Relaxed surfaces of TaMo7Si12Ge4 (I4/mmm)

Miller indices refer to the conventional cell with roughly a = 6.5 Å, c = 15.9 Å. A slab's termination, or an adsorbate's site, needn't be the most stable one. Unless it was free, the lattice is the bulk crystal's, which may come from another functional.

A (001) slab (8 Ge, 14 Mo, 24 Si and 2 Ta atoms), relaxed in r2SCAN with the first 20 atoms held:
48
Lattice="6.4792 0 0 0 6.4792 0 0 0 30.803" pbc="T T F"
Mo 0 0 12.759
Mo 3.24 0 12.759
Mo 0 3.24 12.759
Ta 3.24 3.24 12.759
Si 1.609 1.609 14.055
Si 4.871 1.609 14.055
Si 1.609 4.871 14.055
Si 4.871 4.871 14.055
Si 0 0 15.442
Ge 3.24 0 15.401
Ge 0 3.24 15.401
Si 3.24 3.24 15.431
Mo 1.62 1.62 16.735
Mo 4.859 1.62 16.735
Mo 1.62 4.859 16.735
Mo 4.859 4.859 16.735
Si 0 0 18.039
Si 3.24 3.24 18.028
Ge 3.24 0 18.069
Ge 0 3.24 18.069
Ge 3.24 0 7.135
Si 0 0 7.73
Si 3.24 3.24 7.746
Mo 1.638 1.59 8.849
Mo 4.841 1.59 8.849
Mo 1.638 4.89 8.849
Mo 4.841 4.89 8.849
Ge 0 3.24 9.954
Si 0 0 10.149
Ge 3.24 0 10.072
Si 3.24 3.24 10.148
Si 1.598 1.611 11.44
Si 4.881 1.611 11.44
Si 1.598 4.868 11.44
Si 4.881 4.868 11.44
Si 1.639 1.608 19.426
Si 4.84 1.608 19.426
Si 1.639 4.871 19.426
Si 4.84 4.871 19.426
Mo 0 3.24 20.588
Mo 3.24 0 20.704
Mo 3.24 3.24 20.659
Ta 0 0 20.831
Si 1.622 1.828 22.01
Si 4.857 1.828 22.01
Si 1.622 4.652 22.01
Si 4.857 4.652 22.01
Ge 0 3.24 23.427

A (001) slab (8 Ge, 14 Mo, 24 Si and 2 Ta atoms), relaxed in r2SCAN with the first 16 atoms held:
48
Lattice="6.4792 0 0 0 6.4792 0 0 0 29.4561" pbc="T T F"
Mo 0 0 12.759
Mo 3.24 0 12.759
Mo 0 3.24 12.759
Ta 3.24 3.24 12.759
Si 1.609 1.609 14.055
Si 4.871 1.609 14.055
Si 1.609 4.871 14.055
Si 4.871 4.871 14.055
Si 0 0 15.442
Ge 3.24 0 15.401
Ge 0 3.24 15.401
Si 3.24 3.24 15.431
Mo 1.62 1.62 16.735
Mo 4.859 1.62 16.735
Mo 1.62 4.859 16.735
Mo 4.859 4.859 16.735
Ge 3.24 0 7.223
Ge 0 3.24 7.223
Si 0 0 7.756
Si 3.24 3.24 7.77
Mo 1.615 1.615 8.829
Mo 4.864 1.615 8.829
Mo 1.615 4.864 8.829
Mo 4.864 4.864 8.829
Ge 3.24 0 10.058
Ge 0 3.24 10.058
Si 0 0 10.161
Si 3.24 3.24 10.162
Si 1.611 1.611 11.455
Si 4.868 1.611 11.455
Si 1.611 4.868 11.455
Si 4.868 4.868 11.455
Si 0 0 18.044
Si 3.24 3.24 18.015
Ge 3.24 0 18.066
Ge 0 3.24 18.066
Si 1.615 1.615 19.385
Si 4.865 1.615 19.385
Si 1.615 4.865 19.385
Si 4.865 4.865 19.385
Mo 3.24 3.24 20.633
Mo 3.24 0 20.658
Mo 0 3.24 20.658
Ta 0 0 20.836
Si 1.693 1.693 21.883
Si 4.786 1.693 21.883
Si 1.693 4.786 21.883
Si 4.786 4.786 21.883

A (110) slab (12 Ge, 21 Mo, 36 Si and 3 Ta atoms), relaxed in r2SCAN with the first 24 atoms held:
72
Lattice="9.163 0 0 -4.5815 7.9515 0 0 0 26.3694" pbc="T T F"
Mo 0 0 12.032
Ta 4.582 0 12.032
Si 2.275 1.295 12.032
Si 6.888 1.295 12.032
Si 0 2.682 12.032
Si 4.582 2.672 12.032
Mo -2.291 3.976 12.032
Mo 2.291 3.976 12.032
Si 0 5.28 12.032
Si 4.582 5.269 12.032
Si -2.306 6.656 12.032
Si 2.306 6.656 12.032
Mo 2.291 0 14.322
Mo 6.872 0 14.322
Si 0 1.295 14.307
Si 4.582 1.295 14.338
Ge 2.291 2.642 14.322
Ge 6.872 2.642 14.322
Mo 0 3.976 14.322
Mo 4.582 3.976 14.322
Ge -2.291 5.309 14.322
Ge 2.291 5.309 14.322
Si 0 6.656 14.338
Si 4.582 6.656 14.307
Ta 0 0 7.44
Si 2.356 1.27 7.402
Si 6.807 1.27 7.402
Si -2.225 6.682 7.402
Si 2.225 6.682 7.402
Si 4.582 2.683 7.501
Mo -2.291 3.976 7.511
Mo 2.291 3.976 7.511
Si 0 5.268 7.501
Mo 4.582 0 7.584
Si 0 2.705 7.561
Si 4.582 5.246 7.561
Mo 2.267 0 9.735
Mo 6.896 0 9.735
Si 0 1.284 9.733
Si 4.582 1.286 9.721
Ge 2.289 2.643 9.715
Ge 6.874 2.643 9.715
Ge -2.292 5.309 9.715
Ge 2.292 5.309 9.715
Si 0 6.666 9.721
Si 4.582 6.668 9.733
Mo 0 3.985 9.772
Mo 4.582 3.966 9.772
Ta 0 0 16.586
Mo 4.582 0 16.557
Si 2.316 1.305 16.639
Si 6.847 1.305 16.639
Si 0 2.678 16.642
Si 4.582 2.688 16.628
Mo -2.291 3.976 16.623
Mo 2.291 3.976 16.623
Si 0 5.263 16.628
Si 4.582 5.273 16.642
Si -2.266 6.647 16.639
Si 2.266 6.647 16.639
Mo 2.311 0 18.769
Mo 6.852 0 18.769
Si 4.582 1.258 18.823
Mo 0 3.993 18.795
Mo 4.582 3.958 18.795
Si 0 6.694 18.823
Si 0 1.248 18.896
Si 4.582 6.703 18.896
Ge 2.282 2.658 18.991
Ge 6.881 2.658 18.991
Ge -2.299 5.293 18.991
Ge 2.299 5.293 18.991

A (101) slab (8 Ge, 14 Mo, 24 Si and 2 Ta atoms), relaxed in r2SCAN with the first 16 atoms held:
48
Lattice="6.4792 0 0 -3.2396 8.5861 0 0 0 25.9342" pbc="T T F"
Mo 1.62 3.071 11.472
Mo 4.859 3.071 11.472
Mo 0 7.364 11.472
Mo 3.24 7.364 11.472
Ge 0 1.225 12.469
Si 3.24 1.262 12.484
Si -1.609 5.557 12.473
Si 1.609 5.557 12.473
Ge 0 3.695 13.475
Si 3.24 3.667 13.464
Si -1.609 7.956 13.45
Si 1.609 7.956 13.45
Mo 1.62 1.848 14.472
Mo 4.859 1.848 14.472
Mo 0 6.141 14.472
Ta 3.24 6.141 14.472
Ge 0 6.078 7.476
Si 1.519 1.81 7.602
Si 4.96 1.81 7.602
Si 3.24 5.966 7.662
Mo -1.58 4.25 8.55
Mo 1.58 4.25 8.55
Ta 3.24 8.5 8.454
Mo 0 8.565 8.562
Ge 3.24 2.447 9.392
Si -1.565 6.752 9.431
Si 1.565 6.752 9.431
Si 0 2.464 9.475
Si 1.649 0.591 10.471
Si 4.83 0.591 10.471
Si 0 4.891 10.452
Ge 3.24 4.926 10.457
Si 0 0.027 15.503
Si -1.606 4.314 15.533
Si 1.606 4.314 15.533
Ge 0 8.575 15.495
Si 0 2.437 16.473
Ge 3.24 2.465 16.548
Si -1.646 6.732 16.547
Si 1.646 6.732 16.547
Mo 1.582 0.657 17.414
Mo 4.898 0.657 17.414
Mo 3.24 4.947 17.409
Mo 0 4.962 17.392
Si 1.539 3.18 18.317
Si 4.941 3.18 18.317
Si 0 7.473 18.267
Ge 3.24 7.435 18.486

A (103) slab (12 Ge, 21 Mo, 36 Si and 3 Ta atoms), relaxed in r2SCAN with the first 24 atoms held:
72
Lattice="6.4792 0 0 -3.2396 12.5572 0 0 0 25.2038" pbc="T T F"
Si 0 1.692 11.586
Ge 3.24 1.673 11.563
Mo 1.62 3.771 11.569
Mo 4.859 3.771 11.569
Ge 0 5.869 11.576
Si 3.24 5.85 11.553
Si -1.609 7.984 11.586
Si 1.609 7.984 11.586
Mo 0 10.05 11.569
Mo 3.24 10.05 11.569
Si -1.609 12.115 11.553
Si 1.609 12.115 11.553
Mo 1.62 1.264 13.621
Mo 4.859 1.264 13.621
Si 0 3.336 13.596
Ge 3.24 3.362 13.627
Mo 0 7.542 13.621
Ta 3.24 7.542 13.621
Si -1.609 9.625 13.591
Si 1.609 9.625 13.591
Si 0 11.748 13.646
Ge 3.24 11.723 13.614
Si 1.609 5.46 13.651
Si 4.871 5.46 13.651
Ge 3.24 6.701 7.288
Ge 0 10.849 7.31
Si 1.725 0.531 7.459
Si 4.754 0.531 7.459
Si 1.61 4.505 7.54
Si 4.869 4.505 7.54
Si 0 6.753 7.518
Mo 0 2.505 7.577
Mo 3.24 2.556 7.595
Mo -1.581 8.799 7.584
Mo 1.581 8.799 7.584
Si 3.24 10.69 7.61
Ta 3.24 12.546 9.438
Si 1.638 2.11 9.482
Si 4.841 2.11 9.482
Ge 0 4.174 9.519
Si 3.24 4.212 9.531
Mo 1.627 6.266 9.49
Mo 4.852 6.266 9.49
Si 0 8.366 9.508
Ge 3.24 8.357 9.509
Si -1.556 10.458 9.51
Si 1.556 10.458 9.51
Mo 0 12.545 9.522
Ge 0 0.848 15.676
Si 3.24 0.838 15.686
Si 1.608 2.96 15.684
Si 4.871 2.96 15.684
Mo 0 5.043 15.693
Mo 3.24 5.035 15.706
Si -1.632 7.109 15.681
Si 1.632 7.109 15.681
Ge 0 9.227 15.678
Si 3.24 9.205 15.695
Mo -1.606 11.329 15.705
Mo 1.606 11.329 15.705
Mo 0 2.496 17.617
Si 0 6.816 17.612
Mo -1.628 8.764 17.613
Mo 1.628 8.764 17.613
Si 1.615 0.5 17.672
Si 4.864 0.5 17.672
Ta 3.24 2.523 17.703
Si 1.57 4.551 17.686
Si 4.909 4.551 17.686
Si 3.24 10.8 17.658
Ge 3.24 6.763 17.784
Ge 0 10.865 17.931
